Relaxed structures from a DFT study of these cases:
- the reaction HfCl4 → HfCl3* + Cl* at a full inhibitor layer of (dimethylamino)trimethylsilane (bound by SiMe3(NMe2) + H* → SiC3H9* + C2H7N; 2.5 per nm²), less one molecule per cell, on amorphous HfO2 with 6.7 OH per nm²
- HfCl4 adsorbed on a full inhibitor layer of (dimethylamino)trimethylsilane (bound by SiMe3(NMe2) + H* → SiC3H9* + C2H7N; 2.5 per nm²), less one molecule per cell, on amorphous HfO2 with 6.7 OH per nm²
- the reaction O-H* + HfCl4 → O-HfCl3* + HCl at a full inhibitor layer of (dimethylamino)trimethylsilane (bound by SiMe3(NMe2) + H* → SiC3H9* + C2H7N; 2.5 per nm²), less one molecule per cell, on amorphous HfO2 with 6.7 OH per nm²
- the reaction O-[C3H9Si]* + HfCl4 → O-HfCl3* + [C3H9Si]Cl at a full inhibitor layer of (dimethylamino)trimethylsilane (bound by SiMe3(NMe2) + H* → SiC3H9* + C2H7N; 2.5 per nm²), less one molecule per cell, on amorphous HfO2 with 6.7 OH per nm²
- the reaction HfCl4 → HfCl3* + Cl* at a full inhibitor layer of (dimethylamino)trimethylsilane (bound by SiMe3(NMe2) + H* → SiC3H9* + C2H7N; 2.5 per nm²) on amorphous HfO2 with 6.7 OH per nm²
- HfCl4 adsorbed on a full inhibitor layer of (dimethylamino)trimethylsilane (bound by SiMe3(NMe2) + H* → SiC3H9* + C2H7N; 2.5 per nm²) on amorphous HfO2 with 6.7 OH per nm²
- the reaction O-H* + HfCl4 → O-HfCl3* + HCl at a full inhibitor layer of (dimethylamino)trimethylsilane (bound by SiMe3(NMe2) + H* → SiC3H9* + C2H7N; 2.5 per nm²) on amorphous HfO2 with 6.7 OH per nm²
- the reaction O-[C3H9Si]* + HfCl4 → O-HfCl3* + [C3H9Si]Cl at a full inhibitor layer of (dimethylamino)trimethylsilane (bound by SiMe3(NMe2) + H* → SiC3H9* + C2H7N; 2.5 per nm²) on amorphous HfO2 with 6.7 OH per nm²

They can include metastable forms and reference structures, such as a clean host or a free molecule. Learned potentials proposed many of the starting structures, and made any amorphous part.

A slab (C6Cl4H30Hf29O63Si2), relaxed in r2SCAN+rVV10 with the first 49 atoms held:
134
Lattice="11.0452 0 0 -0.3012 10.8186 0 0 0 30" pbc="T T F"
H 3.936 6.808 6
O 4.147 7.473 6.655
H 0.503 1.544 7.021
H 2.618 3.776 7.005
O 1.034 0.885 7.479
O 1.971 3.436 7.627
H 6.892 8.544 7.691
O 1.544 9.102 7.87
O 9.528 8.735 8.066
Hf 3.057 7.979 8.209
H 4.377 10.627 8.22
O 2.018 6.307 8.3
O 4.565 9.685 8.312
O 6.901 8.257 8.61
Hf -0.088 9.996 8.559
O 10.165 4.413 8.75
Hf 2.333 1.742 8.914
O 4.261 1.958 8.916
Hf 1.026 4.792 8.981
H 6.879 6.044 8.958
O 9.872 0.572 9.287
O 6.962 5.309 9.578
O 7.571 2.533 9.751
Hf 8.725 8.243 9.782
O 1.72 0.124 9.932
Hf 5.617 9.168 10.042
O 1.548 3.061 10.13
Hf 8.717 4.309 10.109
O 3.958 7.954 10.117
Hf 5.618 2.347 10.356
O 9.403 6.454 10.389
O 10.53 9.066 10.431
O 5.564 0.263 10.567
Hf 8.797 1.012 10.78
O 7.66 9.826 10.836
O 0.983 5.385 10.872
O 5.046 4.194 10.951
O 6.887 7.56 10.973
O 9.74 2.813 11.216
Hf 6.206 5.764 11.69
O 1.466 8.172 11.661
Hf 0.733 10.249 11.7
Hf -0.152 6.857 11.828
Hf 0.517 3.438 11.92
O 7.726 4.499 11.956
O 4.279 2.079 12.061
O 6.846 1.814 12.203
Hf 3.387 7.977 12.179
O 5.192 9.052 12.168
O 9.947 0.171 12.254
O 0.963 1.475 12.332
O 4.192 6.115 12.351
O 2.803 10.155 12.532
Hf 5.181 0.302 12.641
O 10.296 5.027 12.588
Hf 4.008 4.021 12.724
O 9.395 8.109 12.77
Hf 7.38 8.715 12.758
O 2.106 3.758 13.195
O 6.835 6.814 13.435
O 6.679 10.456 13.549
Hf 7.416 3.085 13.675
O 5.671 4.141 13.73
O 0.443 9.893 13.712
O 0.359 6.868 13.892
Hf 10.772 1.069 13.985
O 2.974 8.086 14.22
O 8.838 1.728 14.283
O -0.085 3.165 14.277
O 4.338 0.266 14.492
Hf 10.162 5.14 14.566
Hf 10.133 8.567 14.735
Hf 2.216 10.076 14.724
O 8.195 4.712 14.79
O 7.93 8.726 14.859
O 3.14 5.102 15.031
O 1.575 1.256 15.064
H 5.757 4.818 15.138
O 6.553 1.823 15.222
Hf 1.819 3.359 15.237
Hf 7.936 0.122 15.258
O 9.65 10.484 15.299
Hf 7.351 6.682 15.356
Hf 1.879 6.794 15.357
O 9.395 6.808 15.581
O 5.522 7.91 15.595
O 0.706 5.108 15.774
O 3.956 2.843 15.898
O 0.946 8.562 15.852
H 5.616 8.857 15.902
O 5.847 5.308 16.024
H 4.718 7.536 15.985
Hf 4.926 1.132 16.179
O 6.021 10.282 16.47
O 3.059 10.483 16.622
Hf 4.064 4.661 16.912
H 10.239 2.98 17.091
O 3.2 6.631 17.062
O 2.176 3.746 17.35
H 2.752 10.181 17.482
Cl 8.639 0.573 17.81
H 10.148 4.602 17.812
H 3.321 7.233 17.817
C 10.424 3.562 18.002
Cl 7.449 7.839 17.985
H 1.218 0.991 18.321
O 5.421 0.999 18.265
Hf 6.284 10.062 18.471
Si 1.137 3.427 18.608
O 4.799 4.34 18.682
H 9.744 3.163 18.756
H 5.151 1.551 19.008
C 1.458 1.67 19.146
Cl 4.26 8.831 19.053
H 7.527 3.083 19.303
H 7.8 4.832 19.297
H 2.5 1.504 19.43
H 1.234 5.684 19.6
C 7.364 4.006 19.865
H 0.829 1.385 19.994
C 1.424 4.67 19.962
Si 5.551 4.289 20.158
H 2.447 4.635 20.338
H 5.714 6.726 20.531
Cl 6.9 10.539 20.715
H 7.912 3.921 20.807
H 0.751 4.49 20.803
H 5.224 1.878 20.864
H 3.748 2.837 21.114
C 4.839 2.865 21.146
C 5.263 5.886 21.063
H 4.201 6.11 21.192
H 5.713 5.844 22.058
H 5.124 2.981 22.196

A slab (C6Cl4H30Hf29O63Si2), relaxed in r2SCAN+rVV10 with the first 49 atoms held:
134
Lattice="11.0452 0 0 -0.3012 10.8186 0 0 0 30" pbc="T T F"
H 3.936 6.808 6
O 4.147 7.473 6.655
H 0.503 1.544 7.021
H 2.618 3.776 7.005
O 1.034 0.885 7.479
O 1.971 3.436 7.627
H 6.892 8.544 7.691
O 1.544 9.102 7.87
O 9.528 8.735 8.066
Hf 3.057 7.979 8.209
H 4.377 10.627 8.22
O 2.018 6.307 8.3
O 4.565 9.685 8.312
O 6.901 8.257 8.61
Hf -0.088 9.996 8.559
O 10.165 4.413 8.75
Hf 2.333 1.742 8.914
O 4.261 1.958 8.916
Hf 1.026 4.792 8.981
H 6.879 6.044 8.958
O 9.872 0.572 9.287
O 6.962 5.309 9.578
O 7.571 2.533 9.751
Hf 8.725 8.243 9.782
O 1.72 0.124 9.932
Hf 5.617 9.168 10.042
O 1.548 3.061 10.13
Hf 8.717 4.309 10.109
O 3.958 7.954 10.117
Hf 5.618 2.347 10.356
O 9.403 6.454 10.389
O 10.53 9.066 10.431
O 5.564 0.263 10.567
Hf 8.797 1.012 10.78
O 7.66 9.826 10.836
O 0.983 5.385 10.872
O 5.046 4.194 10.951
O 6.887 7.56 10.973
O 9.74 2.813 11.216
Hf 6.206 5.764 11.69
O 1.466 8.172 11.661
Hf 0.733 10.249 11.7
Hf -0.152 6.857 11.828
Hf 0.517 3.438 11.92
O 7.726 4.499 11.956
O 4.279 2.079 12.061
O 6.846 1.814 12.203
Hf 3.387 7.977 12.179
O 5.192 9.052 12.168
O 9.946 0.171 12.254
O 0.962 1.475 12.332
O 4.193 6.115 12.35
O 2.803 10.155 12.53
Hf 5.18 0.302 12.641
O 10.295 5.027 12.588
Hf 4.008 4.021 12.724
O 9.394 8.109 12.771
Hf 7.38 8.715 12.758
O 2.106 3.758 13.196
O 6.834 6.814 13.434
O 6.679 10.456 13.55
Hf 7.416 3.085 13.674
O 5.673 4.142 13.727
O 0.443 9.893 13.712
O 0.358 6.868 13.892
Hf 10.772 1.07 13.986
O 2.972 8.088 14.219
O 8.838 1.727 14.284
O -0.087 3.166 14.277
O 4.338 0.266 14.492
Hf 10.162 5.14 14.566
Hf 10.132 8.566 14.736
Hf 2.215 10.075 14.724
O 8.196 4.713 14.787
O 7.929 8.724 14.86
O 3.139 5.105 15.029
O 1.573 1.256 15.063
H 5.759 4.817 15.137
O 6.554 1.824 15.223
Hf 1.818 3.358 15.238
Hf 7.935 0.121 15.259
O 9.649 10.483 15.299
Hf 7.351 6.682 15.355
Hf 1.879 6.794 15.357
O 9.394 6.809 15.582
O 5.519 7.906 15.604
O 0.704 5.109 15.776
O 3.956 2.845 15.892
O 0.945 8.562 15.852
H 5.615 8.855 15.903
O 5.849 5.306 16.025
H 4.724 7.531 16.01
Hf 4.925 1.134 16.176
O 6.018 10.28 16.47
O 3.057 10.488 16.622
Hf 4.064 4.662 16.908
H 10.27 2.931 17.134
O 3.202 6.632 17.061
O 2.178 3.749 17.341
H 2.759 10.175 17.482
Cl 8.641 0.557 17.816
H 10.124 4.576 17.791
H 3.316 7.227 17.823
C 10.434 3.554 18.021
Cl 7.451 7.839 17.987
O 5.425 1.001 18.265
H 1.292 1.055 18.507
Hf 6.278 10.059 18.47
Si 1.152 3.503 18.627
O 4.781 4.344 18.688
H 9.765 3.162 18.79
H 5.166 1.563 19.004
Cl 4.25 8.826 19.043
H 7.448 2.963 19.237
H 7.802 4.696 19.22
C 1.523 1.796 19.28
H 1.164 5.827 19.446
H 2.575 1.684 19.555
C 7.346 3.892 19.805
C 1.429 4.856 19.875
Si 5.561 4.284 20.147
H 0.92 1.551 20.159
H 2.471 4.904 20.197
H 5.86 6.719 20.436
H 7.92 3.78 20.729
Cl 6.865 10.53 20.723
H 0.809 4.71 20.763
H 4.996 1.915 20.892
C 5.397 5.919 21.017
C 4.791 2.944 21.208
H 4.355 6.199 21.192
H 3.709 3.061 21.294
H 5.897 5.882 21.988
H 5.208 3.018 22.217

A slab (C6H30Hf28O63Si2), relaxed in r2SCAN+rVV10 with the first 49 atoms held:
129
Lattice="11.0452 0 0 -0.3012 10.8186 0 0 0 30" pbc="T T F"
H 3.936 6.808 6
O 4.147 7.473 6.655
H 0.503 1.544 7.021
H 2.618 3.776 7.005
O 1.034 0.885 7.479
O 1.971 3.436 7.627
H 6.892 8.544 7.691
O 1.544 9.102 7.87
O 9.528 8.735 8.066
Hf 3.057 7.979 8.209
H 4.377 10.627 8.22
O 2.018 6.307 8.3
O 4.565 9.685 8.312
O 6.901 8.257 8.61
Hf -0.088 9.996 8.559
O 10.165 4.413 8.75
Hf 2.333 1.742 8.914
O 4.261 1.958 8.916
Hf 1.026 4.792 8.981
H 6.879 6.044 8.958
O 9.872 0.572 9.287
O 6.962 5.309 9.578
O 7.571 2.533 9.751
Hf 8.725 8.243 9.782
O 1.72 0.124 9.932
Hf 5.617 9.168 10.042
O 1.548 3.061 10.13
Hf 8.717 4.309 10.109
O 3.958 7.954 10.117
Hf 5.618 2.347 10.356
O 9.403 6.454 10.389
O 10.53 9.066 10.431
O 5.564 0.263 10.567
Hf 8.797 1.012 10.78
O 7.66 9.826 10.836
O 0.983 5.385 10.872
O 5.046 4.194 10.951
O 6.887 7.56 10.973
O 9.74 2.813 11.216
Hf 6.206 5.764 11.69
O 1.466 8.172 11.661
Hf 0.733 10.249 11.7
Hf -0.152 6.857 11.828
Hf 0.517 3.438 11.92
O 7.726 4.499 11.956
O 4.279 2.079 12.061
O 6.846 1.814 12.203
Hf 3.387 7.977 12.179
O 5.192 9.052 12.168
O 9.965 0.176 12.262
O 0.994 1.49 12.348
O 4.181 6.12 12.35
O 2.787 10.186 12.55
Hf 5.162 0.299 12.631
O 10.289 5.042 12.597
Hf 7.387 8.702 12.741
Hf 4.046 3.958 12.823
O 9.406 8.102 12.79
O 2.079 3.982 13.153
O 6.752 6.894 13.471
O 6.706 10.469 13.476
Hf 7.489 3.148 13.593
O 5.809 4.307 13.622
O 0.446 9.912 13.73
O 0.377 6.884 13.919
Hf 10.789 1.071 13.994
O -0.057 3.163 14.213
O 3 8.108 14.237
O 8.864 1.746 14.276
O 4.468 0.057 14.53
Hf 10.228 5.162 14.581
Hf 10.148 8.611 14.749
O 8.287 4.709 14.824
O 7.944 8.776 14.836
Hf 2.249 10.081 14.755
O 3.883 2.8 14.921
O 6.546 1.888 15.036
H 5.791 4.891 14.977
Hf 7.902 0.15 15.138
O 1.561 1.233 15.079
Hf 1.873 3.341 15.118
O 3.215 5.22 15.117
Hf 7.431 6.71 15.371
Hf 1.908 6.817 15.369
O 9.622 10.533 15.397
O 9.465 6.852 15.625
O 0.756 5.051 15.811
O 5.876 5.344 15.897
O 0.989 8.634 15.866
Hf 4.872 1.407 15.969
O 3.093 10.755 16.695
O 6.215 10.797 16.694
Hf 4.179 4.819 16.895
O 6.653 7.706 16.939
H 6.089 9.881 16.999
H 10.468 2.822 17.238
O 2.497 3.5 17.183
O 2.963 6.604 17.177
H 2.766 0.034 17.416
H 0.292 1.3 17.465
O 5.08 2.904 17.469
H 6.08 7.196 17.521
C 0.032 2.248 17.945
H 5.843 3.013 18.042
H 3.004 7.139 17.972
Si 1.53 3.214 18.506
H 0.44 5.427 18.539
O 4.878 5.462 18.645
H 10.441 2.024 18.805
H 4.494 8.494 19.088
H 2.867 1.275 19.338
C 1.003 4.834 19.263
H 7.366 7.194 19.454
H 1.869 5.421 19.578
C 2.527 2.233 19.74
H 3.417 2.793 20.035
Si 5.13 6.271 20.042
H 3.133 7.789 19.988
C 4.221 7.915 19.977
H 0.375 4.671 20.142
H 7.507 5.633 20.266
C 6.958 6.578 20.26
H 1.946 2.027 20.643
H 4.468 8.531 20.846
H 7.164 7.085 21.206
H 3.424 5.064 21.4
C 4.492 5.273 21.487
H 5.013 4.315 21.563
H 4.649 5.808 22.427

A slab (C6Cl3H29Hf29O63Si2), relaxed in r2SCAN+rVV10 with the first 49 atoms held:
132
Lattice="11.0452 0 0 -0.3012 10.8186 0 0 0 30" pbc="T T F"
H 3.936 6.808 6
O 4.147 7.473 6.655
H 0.503 1.544 7.021
H 2.618 3.776 7.005
O 1.034 0.885 7.479
O 1.971 3.436 7.627
H 6.892 8.544 7.691
O 1.544 9.102 7.87
O 9.528 8.735 8.066
Hf 3.057 7.979 8.209
H 4.377 10.627 8.22
O 2.018 6.307 8.3
O 4.565 9.685 8.312
O 6.901 8.257 8.61
Hf -0.088 9.996 8.559
O 10.165 4.413 8.75
Hf 2.333 1.742 8.914
O 4.261 1.958 8.916
Hf 1.026 4.792 8.981
H 6.879 6.044 8.958
O 9.872 0.572 9.287
O 6.962 5.309 9.578
O 7.571 2.533 9.751
Hf 8.725 8.243 9.782
O 1.72 0.124 9.932
Hf 5.617 9.168 10.042
O 1.548 3.061 10.13
Hf 8.717 4.309 10.109
O 3.958 7.954 10.117
Hf 5.618 2.347 10.356
O 9.403 6.454 10.389
O 10.53 9.066 10.431
O 5.564 0.263 10.567
Hf 8.797 1.012 10.78
O 7.66 9.826 10.836
O 0.983 5.385 10.872
O 5.046 4.194 10.951
O 6.887 7.56 10.973
O 9.74 2.813 11.216
Hf 6.206 5.764 11.69
O 1.466 8.172 11.661
Hf 0.733 10.249 11.7
Hf -0.152 6.857 11.828
Hf 0.517 3.438 11.92
O 7.726 4.499 11.956
O 4.279 2.079 12.061
O 6.846 1.814 12.203
Hf 3.387 7.977 12.179
O 5.192 9.052 12.168
O 9.957 0.166 12.261
O 0.971 1.476 12.334
O 4.187 6.12 12.345
Hf 5.157 0.305 12.642
O 10.302 5.028 12.599
O 2.805 10.16 12.557
Hf 4.006 4.023 12.72
Hf 7.395 8.688 12.738
O 9.412 8.107 12.754
O 2.108 3.765 13.19
O 6.821 6.815 13.431
O 6.696 10.458 13.473
Hf 7.428 3.112 13.658
O 5.679 4.157 13.7
O 0.445 9.914 13.724
O 0.37 6.881 13.903
Hf 10.797 1.078 13.993
O 8.865 1.749 14.212
O -0.06 3.166 14.292
O 3.057 8.073 14.256
O 4.413 0.224 14.53
Hf 10.168 5.156 14.579
Hf 10.139 8.589 14.734
O 8.205 4.721 14.802
O 7.965 8.753 14.804
Hf 2.237 10.114 14.75
O 3.12 5.134 15.028
H 4.625 7.917 14.963
Hf 7.932 0.128 15.118
O 1.619 1.244 15.07
H 5.744 4.815 15.112
O 6.609 1.841 15.225
Hf 1.838 3.375 15.25
Hf 7.333 6.699 15.385
Hf 1.876 6.799 15.402
O 9.64 10.532 15.376
O 5.459 7.961 15.486
O 9.394 6.834 15.563
O 0.695 5.113 15.81
O 0.967 8.603 15.839
H 5.607 8.886 15.779
O 3.989 2.88 15.853
O 5.837 5.304 15.994
Hf 4.967 1.195 16.229
O 6.243 10.327 16.491
O 3.153 10.433 16.632
Hf 4.065 4.715 16.923
H 10.626 2.157 17.081
O 3.05 6.577 17.158
O 2.204 3.693 17.333
H 2.771 10.251 17.498
H 10.05 3.771 17.572
Cl 7.251 7.681 17.818
C 10.574 2.874 17.911
H 3.244 7.198 17.878
O 5.326 0.963 18.217
Hf 5.945 10.128 18.433
H 1.645 0.818 18.605
Si 1.233 3.232 18.602
H 9.952 2.402 18.676
O 4.795 4.487 18.689
H 7.427 2.962 18.818
H 7.86 4.683 18.834
C 1.909 1.635 19.284
Cl 4.157 8.8 19.338
H 2.996 1.66 19.385
C 7.453 3.865 19.434
H 0.788 5.521 19.397
Cl 7.788 10.767 19.733
C 1.203 4.613 19.843
Si 5.741 4.289 20.036
H 2.214 4.841 20.19
H 1.481 1.394 20.26
H 8.142 3.68 20.262
H 6.207 6.687 20.431
H 5.043 1.971 20.528
H 0.596 4.361 20.716
C 5.754 5.877 21.006
C 5.041 2.913 21.079
H 4.745 6.189 21.283
H 4.015 3.125 21.389
H 6.328 5.756 21.929
H 5.638 2.778 21.984

A slab (C6H30Hf28O63Si2), relaxed in r2SCAN+rVV10 with the first 49 atoms held:
129
Lattice="11.0452 0 0 -0.3012 10.8186 0 0 0 30" pbc="T T F"
H 3.936 6.808 6
O 4.147 7.473 6.655
H 0.503 1.544 7.021
H 2.618 3.776 7.005
O 1.034 0.885 7.479
O 1.971 3.436 7.627
H 6.892 8.544 7.691
O 1.544 9.102 7.87
O 9.528 8.735 8.066
Hf 3.057 7.979 8.209
H 4.377 10.627 8.22
O 2.018 6.307 8.3
O 4.565 9.685 8.312
O 6.901 8.257 8.61
Hf -0.088 9.996 8.559
O 10.165 4.413 8.75
Hf 2.333 1.742 8.914
O 4.261 1.958 8.916
Hf 1.026 4.792 8.981
H 6.879 6.044 8.958
O 9.872 0.572 9.287
O 6.962 5.309 9.578
O 7.571 2.533 9.751
Hf 8.725 8.243 9.782
O 1.72 0.124 9.932
Hf 5.617 9.168 10.042
O 1.548 3.061 10.13
Hf 8.717 4.309 10.109
O 3.958 7.954 10.117
Hf 5.618 2.347 10.356
O 9.403 6.454 10.389
O 10.53 9.066 10.431
O 5.564 0.263 10.567
Hf 8.797 1.012 10.78
O 7.66 9.826 10.836
O 0.983 5.385 10.872
O 5.046 4.194 10.951
O 6.887 7.56 10.973
O 9.74 2.813 11.216
Hf 6.206 5.764 11.69
O 1.466 8.172 11.661
Hf 0.733 10.249 11.7
Hf -0.152 6.857 11.828
Hf 0.517 3.438 11.92
O 7.726 4.499 11.956
O 4.279 2.079 12.061
O 6.846 1.814 12.203
Hf 3.387 7.977 12.179
O 5.192 9.052 12.168
O 9.966 0.175 12.262
O 0.995 1.491 12.349
O 4.181 6.122 12.349
Hf 5.163 0.299 12.628
O 10.291 5.044 12.601
O 2.786 10.185 12.55
Hf 7.387 8.704 12.741
Hf 4.043 3.958 12.819
O 9.409 8.103 12.789
O 2.077 3.981 13.153
O 6.754 6.896 13.472
O 6.703 10.47 13.48
Hf 7.494 3.149 13.592
O 5.811 4.308 13.607
O 0.446 9.914 13.732
O 0.379 6.886 13.925
Hf 10.788 1.072 13.994
O -0.059 3.164 14.215
O 3 8.111 14.242
O 8.863 1.743 14.271
O 4.467 0.069 14.526
Hf 10.23 5.163 14.586
Hf 10.147 8.613 14.749
O 8.29 4.706 14.823
O 7.949 8.78 14.832
Hf 2.25 10.082 14.754
O 3.886 2.811 14.91
H 5.797 4.888 14.938
O 6.549 1.9 15.046
Hf 7.901 0.152 15.14
O 1.561 1.237 15.08
Hf 1.872 3.342 15.118
O 3.218 5.232 15.107
Hf 7.425 6.715 15.374
Hf 1.905 6.822 15.38
O 9.623 10.536 15.401
O 9.462 6.854 15.63
O 0.762 5.05 15.816
O 5.881 5.334 15.864
O 0.989 8.638 15.869
Hf 4.866 1.415 15.965
O 3.099 10.761 16.689
O 6.209 10.805 16.691
Hf 4.191 4.822 16.869
O 6.61 7.724 16.91
H 6.076 9.889 16.995
O 2.525 3.468 17.18
O 2.946 6.57 17.197
H 0.062 1.565 17.324
H 10.389 3.192 17.331
H 2.784 0.045 17.418
O 5.114 2.923 17.472
H 5.994 7.25 17.483
H 5.996 3.026 17.844
C 10.967 2.474 17.919
H 7.717 4.231 17.977
H 3.042 7.073 18.008
H 8.237 5.884 18.278
Si 1.55 3.185 18.501
O 4.998 5.605 18.529
H 10.358 2.202 18.787
C 7.817 4.993 18.757
H 0.792 5.518 18.787
H 2.31 0.926 19.263
C 1.286 4.781 19.424
H 8.563 4.633 19.471
C 2.404 1.955 19.619
Si 6.201 5.418 19.624
H 3.468 2.183 19.71
H 2.235 5.203 19.765
H 6.703 7.823 19.866
H 5.698 3.073 20.31
H 0.663 4.613 20.306
H 1.968 1.982 20.621
C 6.424 7.02 20.553
C 5.755 4.042 20.811
H 5.499 7.313 21.057
H 4.781 4.229 21.271
H 7.206 6.944 21.312
H 6.491 3.957 21.614

A slab (C6Cl4H30Hf29O63Si2), relaxed in r2SCAN+rVV10 with the first 49 atoms held:
134
Lattice="11.0452 0 0 -0.3012 10.8186 0 0 0 30" pbc="T T F"
H 3.936 6.808 6
O 4.147 7.473 6.655
H 0.503 1.544 7.021
H 2.618 3.776 7.005
O 1.034 0.885 7.479
O 1.971 3.436 7.627
H 6.892 8.544 7.691
O 1.544 9.102 7.87
O 9.528 8.735 8.066
Hf 3.057 7.979 8.209
H 4.377 10.627 8.22
O 2.018 6.307 8.3
O 4.565 9.685 8.312
O 6.901 8.257 8.61
Hf -0.088 9.996 8.559
O 10.165 4.413 8.75
Hf 2.333 1.742 8.914
O 4.261 1.958 8.916
Hf 1.026 4.792 8.981
H 6.879 6.044 8.958
O 9.872 0.572 9.287
O 6.962 5.309 9.578
O 7.571 2.533 9.751
Hf 8.725 8.243 9.782
O 1.72 0.124 9.932
Hf 5.617 9.168 10.042
O 1.548 3.061 10.13
Hf 8.717 4.309 10.109
O 3.958 7.954 10.117
Hf 5.618 2.347 10.356
O 9.403 6.454 10.389
O 10.53 9.066 10.431
O 5.564 0.263 10.567
Hf 8.797 1.012 10.78
O 7.66 9.826 10.836
O 0.983 5.385 10.872
O 5.046 4.194 10.951
O 6.887 7.56 10.973
O 9.74 2.813 11.216
Hf 6.206 5.764 11.69
O 1.466 8.172 11.661
Hf 0.733 10.249 11.7
Hf -0.152 6.857 11.828
Hf 0.517 3.438 11.92
O 7.726 4.499 11.956
O 4.279 2.079 12.061
O 6.846 1.814 12.203
Hf 3.387 7.977 12.179
O 5.192 9.052 12.168
O 9.983 0.187 12.235
O 1.011 1.498 12.339
O 4.189 6.127 12.349
O 2.781 10.178 12.549
Hf 5.183 0.297 12.629
O 10.281 5.045 12.592
Hf 4.025 3.956 12.803
O 9.41 8.113 12.835
Hf 7.407 8.699 12.76
O 2.06 4.032 13.15
O 6.785 6.872 13.474
O 6.729 10.464 13.501
Hf 7.463 3.159 13.587
O 5.788 4.319 13.618
O 0.435 9.898 13.729
O 0.404 6.866 13.929
Hf 10.785 1.082 13.965
O 8.848 1.782 14.248
O -0.053 3.166 14.205
O 3.028 8.102 14.252
O 4.464 0.049 14.512
Hf 10.252 5.149 14.576
O 3.845 2.777 14.744
Hf 2.228 10.078 14.743
O 8.279 4.715 14.809
Hf 10.157 8.614 14.835
H 5.734 4.972 14.92
O 7.899 8.723 14.911
O 1.555 1.24 15.054
O 6.502 1.851 15.06
Hf 1.865 3.352 15.108
O 3.232 5.203 15.147
Hf 7.914 0.214 15.173
O 9.602 10.555 15.287
Hf 7.473 6.668 15.356
Hf 1.933 6.811 15.388
O 9.479 6.797 15.59
O 0.78 5.04 15.825
O 5.843 5.428 15.842
Hf 4.739 1.494 15.896
O 1.013 8.635 15.863
H 5.361 9.638 16.012
O 5.983 10.241 16.448
O 3.085 10.798 16.641
Hf 4.21 4.878 16.937
O 2.654 3.386 17.133
O 2.999 6.627 17.213
O 6.739 7.514 17.216
H 0.037 1.672 17.29
O 5.214 2.985 17.341
H 10.53 3.36 17.468
H 2.669 10.689 17.5
H 6.151 3.05 17.56
H 6.114 6.91 17.687
Cl 8.042 0.964 17.779
Cl 9.316 8.856 17.83
H 3.209 7.263 17.913
C 0.026 2.544 17.952
Hf 6.941 9.369 18.181
Si 1.734 3.029 18.502
O 5.152 5.595 18.545
H 8.054 4.621 18.688
H 10.489 2.248 18.83
Cl 4.616 8.992 18.866
H 1.179 5.379 19.011
H 2.029 0.648 19.139
H 3.58 1.51 19.266
H 8.165 6.286 19.27
C 2.502 1.594 19.42
C 1.679 4.569 19.546
C 7.813 5.284 19.528
H 5.914 2.694 19.848
H 2.671 4.925 19.841
Si 5.986 5.215 19.931
H 8.402 4.943 20.383
H 2.344 1.703 20.496
C 5.574 3.487 20.516
H 1.119 4.377 20.465
Cl 7.404 9.628 20.481
H 4.499 3.357 20.666
H 5.752 7.432 21.053
C 5.521 6.394 21.29
H 6.052 3.321 21.485
H 4.449 6.333 21.499
H 6.052 6.134 22.21
